Relaxed crystal structures

InGa3O6 (Cm), relaxed in B3LYP:
{"group": "Cm", "cell": {"a": 11.727, "b": 3.212, "c": 6.905, "beta": 110.33}, "sites": [["In", "2a", 0, 0, 0], ["Ga", "2a", 0.2499, 0, 0.6503], ["Ga", "2a", 0.4972, 0, 0.529], ["Ga", "2a", 0.7876, 0, 0.253], ["O", "2a", 0.3657, 0, 0.9027], ["O", "2a", 0.3095, 0, 0.419], ["O", "2a", 0.6678, 0, 0.5784], ["O", "2a", 0.6323, 0, 0.0845], ["O", "2a", 0.9525, 0, 0.2867], ["O", "2a", 1.0022, 0, 0.6862]]}

LuIn7Ga24O48 (Cm), relaxed in B3LYP:
{"group": "Cm", "cell": {"a": 13.847, "b": 12.858, "c": 11.744, "beta": 110.36}, "sites": [["Lu", "2a", 0, 0, 0], ["In", "2a", 0.5003, 0, 0.0022], ["In", "4b", 0.001, 0.125, 0.5015], ["In", "4b", 0.0007, 0.3751, 0.5021], ["In", "4b", 0.0016, 0.2511, 0.0014], ["Ga", "2a", 0.1754, 0, 0.7516], ["Ga", "2a", 0.2372, 0, 0.5044], ["Ga", "2a", 0.3739, 0, 0.2148], ["Ga", "2a", 0.6765, 0, 0.7507], ["Ga", "2a", 0.7362, 0, 0.504], ["Ga", "2a", 0.8709, 0, 0.2154], ["Ga", "4b", 0.1754, 0.2502, 0.7523], ["Ga", "4b", 0.1754, 0.3746, 0.2523], ["Ga", "4b", 0.1766, 0.1255, 0.2527], ["Ga", "4b", 0.2348, 0.2499, 0.5043], ["Ga", "4b", 0.2351, 0.3759, 0.0046], ["Ga", "4b", 0.2381, 0.1252, 0.0049], ["Ga", "4b", 0.3732, 0.1248, 0.7142], ["Ga", "4b", 0.3738, 0.3737, 0.7116], ["Ga", "4b", 0.3746, 0.2499, 0.2142], ["O", "2a", 0.0494, 0, 0.6357], ["O", "2a", 0.1598, 0, 0], ["O", "2a", 0.2121, 0, 0.3338], ["O", "2a", 0.2905, 0, 0.6921], ["O", "2a", 0.3589, 0, 0.0506], ["O", "2a", 0.4583, 0, 0.3699], ["O", "2a", 0.5504, 0, 0.6356], ["O", "2a", 0.6561, 0, 0.9993], ["O", "2a", 0.7117, 0, 0.3336], ["O", "2a", 0.7919, 0, 0.6915], ["O", "2a", 0.8548, 0, 0.0511], ["O", "2a", 0.9575, 0, 0.3695], ["O", "4b", 0.0498, 0.2499, 0.6356], ["O", "4b", 0.05, 0.375, 0.1359], ["O", "4b", 0.0516, 0.1266, 0.1363], ["O", "4b", 0.1575, 0.1245, 0.4984], ["O", "4b", 0.1574, 0.3753, 0.499], ["O", "4b", 0.1582, 0.2501, 0.9984], ["O", "4b", 0.2116, 0.125, 0.8338], ["O", "4b", 0.2122, 0.2502, 0.3349], ["O", "4b", 0.2119, 0.3754, 0.8341], ["O", "4b", 0.2899, 0.2496, 0.6907], ["O", "4b", 0.2903, 0.374, 0.1923], ["O", "4b", 0.2916, 0.1252, 0.1925], ["O", "4b", 0.3571, 0.3747, 0.5477], ["O", "4b", 0.3577, 0.1239, 0.5499], ["O", "4b", 0.3584, 0.2491, 0.0498], ["O", "4b", 0.4577, 0.1246, 0.8693], ["O", "4b", 0.4581, 0.3726, 0.8658], ["O", "4b", 0.4587, 0.2499, 0.3695]]}

In7Ga25O48 (Cm), no spin, relaxed in B3LYP:
{"group": "Cm", "cell": {"a": 13.73, "b": 12.806, "c": 11.684, "beta": 110.21}, "sites": [["Ga", "2a", 0, 0, 0], ["In", "2a", 0.4988, 0, -0.0044], ["In", "4b", -0.0031, 0.125, 0.4973], ["In", "4b", -0.0021, 0.3748, 0.4962], ["In", "4b", -0.0036, 0.2463, -0.0028], ["Ga", "2a", 0.173, 0, 0.7455], ["Ga", "2a", 0.2321, 0, 0.5006], ["Ga", "2a", 0.372, 0, 0.2073], ["Ga", "2a", 0.6701, 0, 0.7485], ["Ga", "2a", 0.7342, 0, 0.5015], ["Ga", "2a", 0.8761, 0, 0.2065], ["Ga", "4b", 0.1725, 0.2495, 0.7465], ["Ga", "4b", 0.1715, 0.3755, 0.2458], ["Ga", "4b", 0.1702, 0.1235, 0.2449], ["Ga", "4b", 0.2356, 0.2502, 0.5006], ["Ga", "4b", 0.2369, 0.3736, 0.0004], ["Ga", "4b", 0.2269, 0.1224, -0.0011], ["Ga", "4b", 0.3736, 0.1258, 0.7092], ["Ga", "4b", 0.3723, 0.3774, 0.715], ["Ga", "4b", 0.3696, 0.2502, 0.2091], ["O", "2a", 0.0455, 0, 0.6317], ["O", "2a", 0.1451, 0, -0.0055], ["O", "2a", 0.2077, 0, 0.3304], ["O", "2a", 0.2906, 0, 0.6882], ["O", "2a", 0.349, 0, 0.0402], ["O", "2a", 0.4561, 0, 0.3632], ["O", "2a", 0.5432, 0, 0.632], ["O", "2a", 0.6581, 0, 0.9957], ["O", "2a", 0.7065, 0, 0.3298], ["O", "2a", 0.7861, 0, 0.6884], ["O", "2a", 0.8621, 0, 0.0425], ["O", "2a", 0.9574, 0, 0.3641], ["O", "4b", 0.0449, 0.2502, 0.6324], ["O", "4b", 0.0437, 0.3747, 0.1309], ["O", "4b", 0.0451, 0.1161, 0.1255], ["O", "4b", 0.1553, 0.1257, 0.4987], ["O", "4b", 0.1552, 0.3743, 0.4963], ["O", "4b", 0.1541, 0.2496, 0.9969], ["O", "4b", 0.207, 0.1243, 0.8297], ["O", "4b", 0.2054, 0.2491, 0.3272], ["O", "4b", 0.2071, 0.3744, 0.829], ["O", "4b", 0.2909, 0.2508, 0.6913], ["O", "4b", 0.2888, 0.3766, 0.1881], ["O", "4b", 0.2872, 0.1244, 0.1861], ["O", "4b", 0.3548, 0.3757, 0.5476], ["O", "4b", 0.3538, 0.1272, 0.5431], ["O", "4b", 0.3542, 0.2549, 0.0444], ["O", "4b", 0.4574, 0.1266, 0.8652], ["O", "4b", 0.4557, 0.3847, 0.8725], ["O", "4b", 0.4551, 0.2502, 0.3642]]}

LaIn7Ga24O48 (Cm), relaxed in B3LYP:
{"group": "Cm", "cell": {"a": 13.976, "b": 12.928, "c": 11.781, "beta": 110.7}, "sites": [["La", "2a", 0, 0, 0], ["In", "2a", 0.4967, 0, 0.987], ["In", "4b", 0.4904, 0.2447, 0.9891], ["In", "4b", 0.4929, 0.3757, 0.4898], ["In", "4b", 0.4939, 0.1241, 0.4877], ["Ga", "2a", 0.1296, 0, 0.7727], ["Ga", "2a", 0.2534, 0, 0.4877], ["Ga", "2a", 0.3141, 0, 0.2419], ["Ga", "2a", 0.623, 0, 0.7737], ["Ga", "2a", 0.7537, 0, 0.4865], ["Ga", "2a", 0.8183, 0, 0.2377], ["Ga", "4b", 0.119, 0.2509, 0.7762], ["Ga", "4b", 0.1211, 0.1295, 0.2854], ["Ga", "4b", 0.1236, 0.376, 0.2766], ["Ga", "4b", 0.2506, 0.3728, 0.9856], ["Ga", "4b", 0.2656, 0.1211, 0.9875], ["Ga", "4b", 0.2685, 0.2504, 0.4886], ["Ga", "4b", 0.3162, 0.3734, 0.7366], ["Ga", "4b", 0.3173, 0.126, 0.7366], ["Ga", "4b", 0.3184, 0.2491, 0.2378], ["O", "2a", 0.0384, 0, 0.6218], ["O", "2a", 0.1503, 0, 0.9385], ["O", "2a", 0.1976, 0, 0.2955], ["O", "2a", 0.2793, 0, 0.6585], ["O", "2a", 0.3449, 0, 0.9955], ["O", "2a", 0.4398, 0, 0.3556], ["O", "2a", 0.5376, 0, 0.6191], ["O", "2a", 0.6315, 0, 0.9349], ["O", "2a", 0.7063, 0, 0.2989], ["O", "2a", 0.7824, 0, 0.6584], ["O", "2a", 0.8272, 0, 0.994], ["O", "2a", 0.943, 0, 0.3553], ["O", "4b", 0.0333, 0.1413, 0.1347], ["O", "4b", 0.0354, 0.2505, 0.6203], ["O", "4b", 0.0396, 0.3775, 0.1213], ["O", "4b", 0.1329, 0.2585, 0.9389], ["O", "4b", 0.1354, 0.3807, 0.4388], ["O", "4b", 0.1371, 0.1209, 0.4465], ["O", "4b", 0.2031, 0.3744, 0.7967], ["O", "4b", 0.2049, 0.1283, 0.799], ["O", "4b", 0.2076, 0.251, 0.3056], ["O", "4b", 0.2805, 0.2494, 0.6533], ["O", "4b", 0.2805, 0.124, 0.1562], ["O", "4b", 0.281, 0.3739, 0.1579], ["O", "4b", 0.3347, 0.249, 0.9948], ["O", "4b", 0.337, 0.1223, 0.4936], ["O", "4b", 0.3383, 0.3773, 0.4964], ["O", "4b", 0.4405, 0.124, 0.8547], ["O", "4b", 0.4409, 0.3661, 0.8517], ["O", "4b", 0.4422, 0.25, 0.3576]]}

In7Ga24AsO48 (Cm), relaxed in B3LYP:
{"group": "Cm", "cell": {"a": 13.881, "b": 12.826, "c": 11.792, "beta": 110.66}, "sites": [["In", "2a", 0, 0, 0], ["In", "4b", 0.0053, 0.1245, 0.5011], ["In", "4b", 0.0051, 0.2506, 0.9941], ["In", "4b", 0.0048, 0.375, 0.4996], ["Ga", "2a", 0.1845, 0, 0.7474], ["Ga", "2a", 0.2418, 0, 0.5016], ["Ga", "2a", 0.3704, 0, 0.2162], ["Ga", "2a", 0.6788, 0, 0.7498], ["Ga", "2a", 0.7414, 0, 0.5038], ["Ga", "2a", 0.8785, 0, 0.2131], ["Ga", "4b", 0.1762, 0.126, 0.2489], ["Ga", "4b", 0.1798, 0.2491, 0.7507], ["Ga", "4b", 0.1829, 0.3761, 0.2502], ["Ga", "4b", 0.2369, 0.2496, 0.5023], ["Ga", "4b", 0.2382, 0.1184, 0.0034], ["Ga", "4b", 0.2467, 0.3687, 0.004], ["Ga", "4b", 0.376, 0.3747, 0.7119], ["Ga", "4b", 0.3784, 0.2493, 0.2134], ["Ga", "4b", 0.382, 0.1268, 0.7093], ["As", "2a", 0.5289, 0, 0.0055], ["O", "2a", 0.0572, 0, 0.6334], ["O", "2a", 0.1528, 0, 0.9981], ["O", "2a", 0.2125, 0, 0.3296], ["O", "2a", 0.3, 0, 0.6908], ["O", "2a", 0.3464, 0, 0.0514], ["O", "2a", 0.4619, 0, 0.3675], ["O", "2a", 0.553, 0, 0.6335], ["O", "2a", 0.66, 0, 0.0011], ["O", "2a", 0.7168, 0, 0.3331], ["O", "2a", 0.7927, 0, 0.6904], ["O", "2a", 0.8564, 0, 0.0467], ["O", "2a", 0.962, 0, 0.3678], ["O", "4b", 0.0505, 0.1276, 0.1326], ["O", "4b", 0.0548, 0.2499, 0.6326], ["O", "4b", 0.0615, 0.3861, 0.1228], ["O", "4b", 0.1612, 0.1238, 0.4962], ["O", "4b", 0.1611, 0.3759, 0.4968], ["O", "4b", 0.1654, 0.2468, 0.0009], ["O", "4b", 0.2099, 0.2516, 0.3311], ["O", "4b", 0.2146, 0.375, 0.8338], ["O", "4b", 0.2159, 0.124, 0.8331], ["O", "4b", 0.2931, 0.1279, 0.1951], ["O", "4b", 0.2929, 0.2498, 0.6883], ["O", "4b", 0.2961, 0.375, 0.1906], ["O", "4b", 0.3599, 0.1255, 0.5435], ["O", "4b", 0.3617, 0.377, 0.5486], ["O", "4b", 0.3656, 0.252, 0.0507], ["O", "4b", 0.4579, 0.3768, 0.8675], ["O", "4b", 0.4631, 0.2505, 0.3682], ["O", "4b", 0.4764, 0.1367, 0.8559]]}

YIn7Ga24O48 (Cm), relaxed in B3LYP:
{"group": "Cm", "cell": {"a": 13.872, "b": 12.869, "c": 11.755, "beta": 110.41}, "sites": [["Y", "2a", 0, 0, 0], ["In", "2a", 0.4994, 0, 0.9964], ["In", "4b", 0.4972, 0.2481, 0.9975], ["In", "4b", 0.4981, 0.3751, 0.4976], ["In", "4b", 0.4987, 0.1248, 0.4967], ["Ga", "2a", 0.1296, 0, 0.7829], ["Ga", "2a", 0.263, 0, 0.4951], ["Ga", "2a", 0.3221, 0, 0.2486], ["Ga", "2a", 0.6258, 0, 0.7836], ["Ga", "2a", 0.7617, 0, 0.4945], ["Ga", "2a", 0.824, 0, 0.247], ["Ga", "4b", 0.1246, 0.2502, 0.7847], ["Ga", "4b", 0.1256, 0.1269, 0.2885], ["Ga", "4b", 0.1267, 0.3753, 0.2847], ["Ga", "4b", 0.26, 0.3743, 0.994], ["Ga", "4b", 0.2653, 0.1236, 0.9945], ["Ga", "4b", 0.2654, 0.2501, 0.4948], ["Ga", "4b", 0.3223, 0.3742, 0.7458], ["Ga", "4b", 0.3237, 0.1255, 0.7462], ["Ga", "4b", 0.3238, 0.2496, 0.2466], ["O", "2a", 0.0422, 0, 0.6295], ["O", "2a", 0.1465, 0, 0.9474], ["O", "2a", 0.2067, 0, 0.3072], ["O", "2a", 0.2872, 0, 0.6655], ["O", "2a", 0.3443, 0, 0.0001], ["O", "2a", 0.448, 0, 0.3636], ["O", "2a", 0.5413, 0, 0.6287], ["O", "2a", 0.6394, 0, 0.9472], ["O", "2a", 0.7094, 0, 0.3068], ["O", "2a", 0.7873, 0, 0.6653], ["O", "2a", 0.8378, 0, 0.9994], ["O", "2a", 0.9496, 0, 0.3634], ["O", "4b", 0.0408, 0.1298, 0.1349], ["O", "4b", 0.0406, 0.2502, 0.6293], ["O", "4b", 0.0421, 0.3758, 0.1296], ["O", "4b", 0.1404, 0.2521, 0.9488], ["O", "4b", 0.1415, 0.3767, 0.4485], ["O", "4b", 0.1423, 0.1251, 0.4519], ["O", "4b", 0.2078, 0.3747, 0.8061], ["O", "4b", 0.2092, 0.1264, 0.8067], ["O", "4b", 0.2101, 0.2506, 0.3091], ["O", "4b", 0.2871, 0.1244, 0.1647], ["O", "4b", 0.2867, 0.2497, 0.6635], ["O", "4b", 0.2875, 0.3748, 0.1652], ["O", "4b", 0.3408, 0.2497, 0.0009], ["O", "4b", 0.342, 0.1244, 0.5002], ["O", "4b", 0.342, 0.3757, 0.5012], ["O", "4b", 0.4473, 0.3718, 0.8619], ["O", "4b", 0.4486, 0.1249, 0.863], ["O", "4b", 0.449, 0.2501, 0.3638]]}

BiIn7Ga24O48 (Cm), relaxed in B3LYP:
{"group": "Cm", "cell": {"a": 13.929, "b": 12.899, "c": 11.787, "beta": 110.67}, "sites": [["Bi", "2a", 0, 0, 0], ["In", "2a", 0.4953, 0, 0.0108], ["In", "4b", 0.0015, 0.2544, 0.0081], ["In", "4b", 0.4992, 0.1243, 0.5103], ["In", "4b", 0.4997, 0.3753, 0.5084], ["Ga", "2a", 0.1739, 0, 0.7597], ["Ga", "2a", 0.2375, 0, 0.5119], ["Ga", "2a", 0.3702, 0, 0.2238], ["Ga", "2a", 0.6786, 0, 0.7566], ["Ga", "2a", 0.7375, 0, 0.5107], ["Ga", "2a", 0.8647, 0, 0.2252], ["Ga", "4b", 0.1742, 0.2509, 0.7602], ["Ga", "4b", 0.1743, 0.3742, 0.2607], ["Ga", "4b", 0.176, 0.1259, 0.2608], ["Ga", "4b", 0.228, 0.25, 0.5105], ["Ga", "4b", 0.2291, 0.3799, 0.0112], ["Ga", "4b", 0.2413, 0.1286, 0.0127], ["Ga", "4b", 0.3697, 0.1244, 0.7214], ["Ga", "4b", 0.3733, 0.2494, 0.222], ["Ga", "4b", 0.3733, 0.3716, 0.7148], ["O", "2a", 0.0486, 0, 0.6427], ["O", "2a", 0.1618, 0, 0.006], ["O", "2a", 0.2096, 0, 0.3402], ["O", "2a", 0.2868, 0, 0.6992], ["O", "2a", 0.3573, 0, 0.0607], ["O", "2a", 0.4554, 0, 0.3784], ["O", "2a", 0.5523, 0, 0.6427], ["O", "2a", 0.6476, 0, 0.0039], ["O", "2a", 0.7116, 0, 0.3401], ["O", "2a", 0.795, 0, 0.7015], ["O", "2a", 0.842, 0, 0.0595], ["O", "2a", 0.9553, 0, 0.3767], ["O", "4b", 0.0498, 0.25, 0.6412], ["O", "4b", 0.0499, 0.3755, 0.1436], ["O", "4b", 0.0513, 0.1299, 0.1428], ["O", "4b", 0.1551, 0.1236, 0.5036], ["O", "4b", 0.1558, 0.3769, 0.5054], ["O", "4b", 0.1585, 0.2521, 0.0054], ["O", "4b", 0.21, 0.2501, 0.3435], ["O", "4b", 0.2105, 0.1256, 0.8411], ["O", "4b", 0.2118, 0.376, 0.8419], ["O", "4b", 0.2864, 0.2495, 0.6949], ["O", "4b", 0.288, 0.372, 0.2007], ["O", "4b", 0.2893, 0.1253, 0.2009], ["O", "4b", 0.3551, 0.3767, 0.5521], ["O", "4b", 0.3568, 0.1209, 0.5588], ["O", "4b", 0.3594, 0.2428, 0.0593], ["O", "4b", 0.4529, 0.1227, 0.8769], ["O", "4b", 0.4573, 0.2495, 0.3776], ["O", "4b", 0.4643, 0.3602, 0.8644]]}

ScIn7Ga24O48 (Cm), relaxed in B3LYP:
{"group": "Cm", "cell": {"a": 13.788, "b": 12.827, "c": 11.723, "beta": 110.27}, "sites": [["Sc", "2a", 0, 0, 0], ["In", "2a", 0.4993, 0, 0.9988], ["In", "4b", 0.4988, 0.1251, 0.4991], ["In", "4b", 0.4987, 0.2515, 0.9989], ["In", "4b", 0.4986, 0.3749, 0.4993], ["Ga", "2a", 0.1735, 0, 0.7484], ["Ga", "2a", 0.2344, 0, 0.5024], ["Ga", "2a", 0.3729, 0, 0.2109], ["Ga", "2a", 0.6731, 0, 0.7493], ["Ga", "2a", 0.734, 0, 0.5023], ["Ga", "2a", 0.8722, 0, 0.2115], ["Ga", "4b", 0.1734, 0.1245, 0.249], ["Ga", "4b", 0.1735, 0.25, 0.7496], ["Ga", "4b", 0.1726, 0.3749, 0.249], ["Ga", "4b", 0.2322, 0.1238, 0.0018], ["Ga", "4b", 0.235, 0.25, 0.5024], ["Ga", "4b", 0.2362, 0.3749, 0.0026], ["Ga", "4b", 0.3718, 0.2502, 0.2116], ["Ga", "4b", 0.3728, 0.1253, 0.7117], ["Ga", "4b", 0.3726, 0.3754, 0.7126], ["O", "2a", 0.0468, 0, 0.6336], ["O", "2a", 0.1522, 0, 0.9973], ["O", "2a", 0.2101, 0, 0.3322], ["O", "2a", 0.2898, 0, 0.6901], ["O", "2a", 0.3539, 0, 0.0453], ["O", "2a", 0.4567, 0, 0.3664], ["O", "2a", 0.5466, 0, 0.6336], ["O", "2a", 0.6567, 0, 0.9976], ["O", "2a", 0.7082, 0, 0.3315], ["O", "2a", 0.7884, 0, 0.6889], ["O", "2a", 0.8577, 0, 0.0478], ["O", "2a", 0.9566, 0, 0.3669], ["O", "4b", 0.0461, 0.3745, 0.1332], ["O", "4b", 0.047, 0.25, 0.634], ["O", "4b", 0.0489, 0.1209, 0.1305], ["O", "4b", 0.1559, 0.125, 0.4981], ["O", "4b", 0.1558, 0.2498, 0.9971], ["O", "4b", 0.1556, 0.3747, 0.4972], ["O", "4b", 0.2089, 0.1246, 0.8318], ["O", "4b", 0.2085, 0.2496, 0.3311], ["O", "4b", 0.2093, 0.375, 0.8315], ["O", "4b", 0.2892, 0.1249, 0.1888], ["O", "4b", 0.2887, 0.3751, 0.1905], ["O", "4b", 0.2896, 0.2501, 0.6907], ["O", "4b", 0.3554, 0.1254, 0.5466], ["O", "4b", 0.3554, 0.3746, 0.5472], ["O", "4b", 0.356, 0.2531, 0.0471], ["O", "4b", 0.4565, 0.25, 0.3667], ["O", "4b", 0.4559, 0.3793, 0.8684], ["O", "4b", 0.457, 0.1257, 0.8671]]}

In7Ga24AlO48 (Cm), relaxed in B3LYP:
{"group": "Cm", "cell": {"a": 13.707, "b": 12.794, "c": 11.67, "beta": 110.26}, "sites": [["In", "2a", 0, 0, 0], ["In", "4b", 0.0012, 0.1253, 0.4992], ["In", "4b", 0.0031, 0.2551, 0.9979], ["In", "4b", 0.0027, 0.375, 0.4974], ["Ga", "2a", 0.127, 0, 0.7886], ["Ga", "2a", 0.2677, 0, 0.4944], ["Ga", "2a", 0.3255, 0, 0.2504], ["Ga", "2a", 0.6218, 0, 0.7896], ["Ga", "2a", 0.7644, 0, 0.4928], ["Ga", "2a", 0.8299, 0, 0.246], ["Ga", "4b", 0.1244, 0.1262, 0.2861], ["Ga", "4b", 0.1263, 0.3783, 0.2774], ["Ga", "4b", 0.1303, 0.2501, 0.7862], ["Ga", "4b", 0.2611, 0.3732, 0.9947], ["Ga", "4b", 0.263, 0.2502, 0.4942], ["Ga", "4b", 0.2753, 0.1207, 0.997], ["Ga", "4b", 0.3264, 0.2493, 0.2487], ["Ga", "4b", 0.3279, 0.3757, 0.7495], ["Ga", "4b", 0.3299, 0.123, 0.7511], ["Al", "2a", 0.4985, 0, 0.9941], ["O", "2a", 0.043, 0, 0.6325], ["O", "2a", 0.1523, 0, 0.9564], ["O", "2a", 0.2074, 0, 0.3069], ["O", "2a", 0.2918, 0, 0.6643], ["O", "2a", 0.3588, 0, 0.0024], ["O", "2a", 0.4536, 0, 0.3632], ["O", "2a", 0.5413, 0, 0.6312], ["O", "2a", 0.6331, 0, 0.9526], ["O", "2a", 0.7139, 0, 0.3063], ["O", "2a", 0.7932, 0, 0.6649], ["O", "2a", 0.8399, 0, 0.9997], ["O", "2a", 0.9571, 0, 0.3628], ["O", "4b", 0.0409, 0.1272, 0.1297], ["O", "4b", 0.0444, 0.2504, 0.631], ["O", "4b", 0.044, 0.3892, 0.119], ["O", "4b", 0.1443, 0.2573, 0.9502], ["O", "4b", 0.144, 0.3762, 0.4459], ["O", "4b", 0.1455, 0.1283, 0.4527], ["O", "4b", 0.2071, 0.2512, 0.3023], ["O", "4b", 0.2105, 0.3771, 0.8068], ["O", "4b", 0.2125, 0.1242, 0.8099], ["O", "4b", 0.2923, 0.1241, 0.1654], ["O", "4b", 0.2922, 0.3742, 0.1662], ["O", "4b", 0.2951, 0.2486, 0.6687], ["O", "4b", 0.3437, 0.1259, 0.4949], ["O", "4b", 0.3439, 0.3741, 0.4984], ["O", "4b", 0.3453, 0.2492, 0.9981], ["O", "4b", 0.4534, 0.1117, 0.8732], ["O", "4b", 0.4546, 0.2503, 0.3622], ["O", "4b", 0.4563, 0.3746, 0.8646]]}
